Relaxed structures: Cmcm ZrSi2(010) on I-42m Cu2ZnGeS4(001)

2 cells of ZrSi2(010) on 1 of Cu2ZnGeS4(001), with [10-1] along [100]; the film is strained by +1.6% and +1.1% in the plane and −0.7% along its normal. The learned potential PET-MAD placed the film on the substrate, for up to three pairs of terminations. DFT then relaxed up to 6 Å on each side of the interface, with the rest of the substrate held and the rest of the film rigid, and the same atoms of each slab alone.

The interface (10 Cu, 5 Ge, 20 S, 16 Si, 5 Zn and 8 Zr atoms), relaxed in r2SCAN+rVV10:
64
Lattice="5.2623 0 0 0 5.2623 0 0 0 53.76" pbc="T T F"
Cu 2.623 0.004 7.299
S 1.218 1.538 7.557
S 4.032 3.737 7.556
Zn 5.259 0.003 8.889
Ge 2.628 2.635 8.934
S 3.899 1.348 10.287
S 1.359 3.926 10.287
Cu 2.632 0.003 11.59
Cu 0.004 2.632 11.564
S 1.276 1.276 12.884
S 3.986 3.986 12.884
Ge 0 0 14.229
Zn 2.631 2.631 14.229
S 3.986 1.276 15.575
S 1.276 3.986 15.575
Cu 2.631 0 16.874
Cu 0 2.631 16.874
S 1.355 1.355 18.174
S 3.907 3.907 18.174
Zn 0 0 19.519
Ge 2.631 2.631 19.519
S 3.907 1.355 20.865
S 1.355 3.907 20.865
Cu 2.631 0 22.164
Cu 0 2.631 22.164
S 1.276 1.276 23.464
S 3.986 3.986 23.464
Ge 0 0 24.81
Zn 2.631 2.631 24.81
S 3.986 1.276 26.155
S 1.276 3.986 26.155
Cu 0.034 2.599 27.442
Cu 2.653 5.241 27.446
S 1.344 1.296 28.749
S 3.932 3.876 28.732
Ge 2.594 2.654 30.139
Zn 5.208 5.252 30.071
S 3.949 1.308 31.532
S 1.258 3.968 31.594
Cu 1.917 0.701 32.496
Zr 4.305 1.043 34.075
Zr 1.609 3.602 34.095
Si 4.254 3.656 34.693
Si 1.665 0.983 34.763
Si 2.981 2.303 36.28
Si 0.34 4.928 36.278
Zr 0.347 2.294 37.098
Zr 2.97 4.933 37.102
Si 1.659 0.981 39.224
Si 4.291 0.985 39.22
Si 1.659 3.616 39.22
Si 4.29 3.612 39.224
Zr 2.971 2.299 41.349
Zr 0.34 4.93 41.349
Si 0.341 2.299 42.131
Si 2.972 4.93 42.131
Si 4.285 0.977 43.68
Si 1.653 3.608 43.68
Zr 1.653 0.976 44.408
Zr 4.284 3.607 44.408
Si 0.338 2.298 46.567
Si 2.977 2.287 46.564
Si 0.346 4.918 46.564
Si 2.969 4.929 46.567

The strained slab of Cmcm ZrSi2(010) alone (16 Si and 8 Zr atoms), relaxed in r2SCAN+rVV10:
24
Lattice="5.2623 0 0 0 5.2623 0 0 0 25.6" pbc="T T F"
Si 4.291 3.565 5.96
Zr 4.291 0.934 6.542
Zr 1.66 3.565 6.542
Si 1.66 0.934 7.242
Si 3.074 2.348 8.56
Si 0.245 4.781 8.559
Zr 0.398 2.196 9.51
Zr 2.922 4.934 9.51
Si 1.66 0.931 11.632
Si 4.291 0.935 11.628
Si 1.66 3.567 11.628
Si 4.291 3.563 11.632
Zr 2.972 2.25 13.757
Zr 0.341 4.881 13.757
Si 0.342 2.25 14.539
Si 2.973 4.881 14.539
Si 4.285 0.928 16.088
Si 1.654 3.559 16.088
Zr 1.653 0.926 16.817
Zr 4.284 3.558 16.817
Si 0.339 2.248 18.975
Si 2.978 2.238 18.972
Si 0.346 4.869 18.972
Si 2.97 4.88 18.975

The interface (10 Cu, 5 Ge, 20 S, 16 Si, 5 Zn and 8 Zr atoms), relaxed in r2SCAN+rVV10:
64
Lattice="5.2623 0 0 0 5.2623 0 0 0 53.76" pbc="T T F"
Cu 2.623 0.004 7.329
S 1.218 1.538 7.587
S 4.032 3.737 7.586
Zn 5.259 0.003 8.919
Ge 2.628 2.635 8.964
S 3.899 1.348 10.317
S 1.359 3.926 10.317
Cu 2.632 0.003 11.62
Cu 0.004 2.632 11.594
S 1.276 1.276 12.914
S 3.986 3.986 12.914
Ge 0 0 14.259
Zn 2.631 2.631 14.259
S 3.986 1.276 15.605
S 1.276 3.986 15.605
Cu 2.631 0 16.904
Cu 0 2.631 16.904
S 1.355 1.355 18.204
S 3.907 3.907 18.204
Zn 0 0 19.549
Ge 2.631 2.631 19.549
S 3.907 1.355 20.895
S 1.355 3.907 20.895
Cu 2.631 0 22.194
Cu 0 2.631 22.194
S 1.276 1.276 23.494
S 3.986 3.986 23.494
Ge 0 0 24.839
Zn 2.631 2.631 24.839
S 3.986 1.276 26.185
S 1.276 3.986 26.185
Cu 0.01 2.622 27.494
Cu 2.64 5.254 27.471
S 1.374 1.336 28.781
S 3.904 3.907 28.78
Ge 2.641 2.62 30.149
Zn 0.01 5.249 30.117
S 4.046 1.437 31.483
S 1.235 3.797 31.487
Cu 2.649 5.242 32.389
Si 1.332 1.275 33.932
Si 3.987 3.931 33.904
Zr 3.989 1.322 34.397
Zr 1.33 3.883 34.395
Si 0.034 2.599 36.547
Si 2.663 2.6 36.527
Si 0.032 5.231 36.52
Si 2.665 5.23 36.512
Zr 1.349 1.283 38.678
Zr 3.98 3.914 38.678
Si 3.982 1.283 39.46
Si 1.35 3.914 39.46
Si 0.037 2.597 40.993
Si 2.668 5.229 40.993
Zr 2.668 2.598 41.778
Zr 0.037 5.23 41.778
Si 1.354 1.285 43.921
Si 3.984 1.282 43.926
Si 1.353 3.913 43.926
Si 3.985 3.916 43.921
Zr 0.033 2.595 46.032
Zr 2.664 5.226 46.032
Si 2.664 2.594 46.561
Si 0.033 5.226 46.561

The strained slab of Cmcm ZrSi2(010) alone (16 Si and 8 Zr atoms), relaxed in r2SCAN+rVV10:
24
Lattice="5.2623 0 0 0 5.2623 0 0 0 25.92" pbc="T T F"
Si 1.401 1.229 6.674
Si 4.032 3.86 6.667
Zr 4.032 1.228 7.154
Zr 1.401 3.86 7.154
Si 0.085 2.545 9.274
Si 2.716 2.544 9.271
Si 0.085 5.176 9.271
Si 2.716 5.176 9.274
Zr 1.401 1.23 11.412
Zr 4.032 3.861 11.412
Si 4.034 1.23 12.194
Si 1.402 3.861 12.194
Si 0.089 2.544 13.726
Si 2.72 5.176 13.726
Zr 2.72 2.545 14.512
Zr 0.089 5.177 14.512
Si 1.406 1.232 16.655
Si 4.037 1.229 16.66
Si 1.405 3.86 16.66
Si 4.037 3.863 16.655
Zr 0.086 2.542 18.765
Zr 2.717 5.173 18.765
Si 2.716 2.541 19.295
Si 0.085 5.173 19.295

The interface (10 Cu, 5 Ge, 20 S, 16 Si, 5 Zn and 8 Zr atoms), relaxed in r2SCAN+rVV10:
64
Lattice="5.2623 0 0 0 5.2623 0 0 0 53.76" pbc="T T F"
Cu 2.623 0.004 7.185
S 1.218 1.538 7.443
S 4.032 3.737 7.442
Zn 5.259 0.003 8.775
Ge 2.628 2.635 8.82
S 3.899 1.348 10.173
S 1.359 3.926 10.173
Cu 2.632 0.003 11.477
Cu 0.004 2.632 11.45
S 1.276 1.276 12.77
S 3.986 3.986 12.77
Ge 0 0 14.116
Zn 2.631 2.631 14.116
S 3.986 1.276 15.461
S 1.276 3.986 15.461
Cu 2.631 0 16.761
Cu 0 2.631 16.761
S 1.355 1.355 18.06
S 3.907 3.907 18.06
Zn 0 0 19.406
Ge 2.631 2.631 19.406
S 3.907 1.355 20.751
S 1.355 3.907 20.751
Cu 2.631 0 22.051
Cu 0 2.631 22.051
S 1.276 1.276 23.35
S 3.986 3.986 23.35
Ge 0 0 24.696
Zn 2.631 2.631 24.696
S 3.986 1.276 26.041
S 1.276 3.986 26.041
Cu 0 2.631 27.34
Cu 2.631 0 27.354
S 1.335 1.345 28.644
S 3.927 3.918 28.644
Ge 2.631 2.632 29.965
Zn -0.001 0.001 30.058
S 3.901 1.409 31.34
S 1.361 3.856 31.34
Cu 2.631 0.002 32.718
Si 1.197 1.287 34.198
Si 4.063 3.979 34.198
Si 4.057 1.266 34.253
Si 1.203 4.001 34.253
Zr 2.63 2.633 36.25
Zr 5.261 0.002 36.463
Si 2.629 0.002 37.108
Si 5.261 2.633 37.109
Si 3.945 1.317 38.678
Si 1.314 3.949 38.678
Zr 1.314 1.318 39.463
Zr 3.946 3.95 39.463
Si 2.63 0 41.591
Si 5.261 0.004 41.587
Si 2.63 2.635 41.587
Si 5.261 2.631 41.591
Zr 3.943 1.317 43.69
Zr 1.312 3.948 43.69
Si 1.312 1.319 44.578
Si 3.943 3.95 44.578
Si 5.26 0.004 46.261
Si 2.629 2.635 46.261
Zr 2.627 0.004 46.586
Zr 5.258 2.635 46.586

The strained slab of Cmcm ZrSi2(010) alone (16 Si and 8 Zr atoms), relaxed in r2SCAN+rVV10:
24
Lattice="5.2623 0 0 0 5.2623 0 0 0 25.6" pbc="T T F"
Si 1.313 1.319 6.62
Si 3.944 1.32 6.59
Si 1.312 3.951 6.59
Si 3.944 3.95 6.62
Zr 5.259 0.004 8.805
Zr 2.627 2.635 8.805
Si 2.627 0.004 9.454
Si 5.259 2.635 9.454
Si 3.943 1.32 11.063
Si 1.312 3.951 11.063
Zr 1.312 1.321 11.848
Zr 3.943 3.952 11.848
Si 2.628 0.003 13.976
Si 5.259 0.006 13.972
Si 2.628 2.638 13.972
Si 5.259 2.634 13.976
Zr 3.941 1.32 16.075
Zr 1.31 3.951 16.075
Si 1.31 1.321 16.963
Si 3.941 3.952 16.963
Si 5.258 0.007 18.646
Si 2.627 2.638 18.646
Zr 2.625 0.006 18.971
Zr 5.256 2.638 18.971
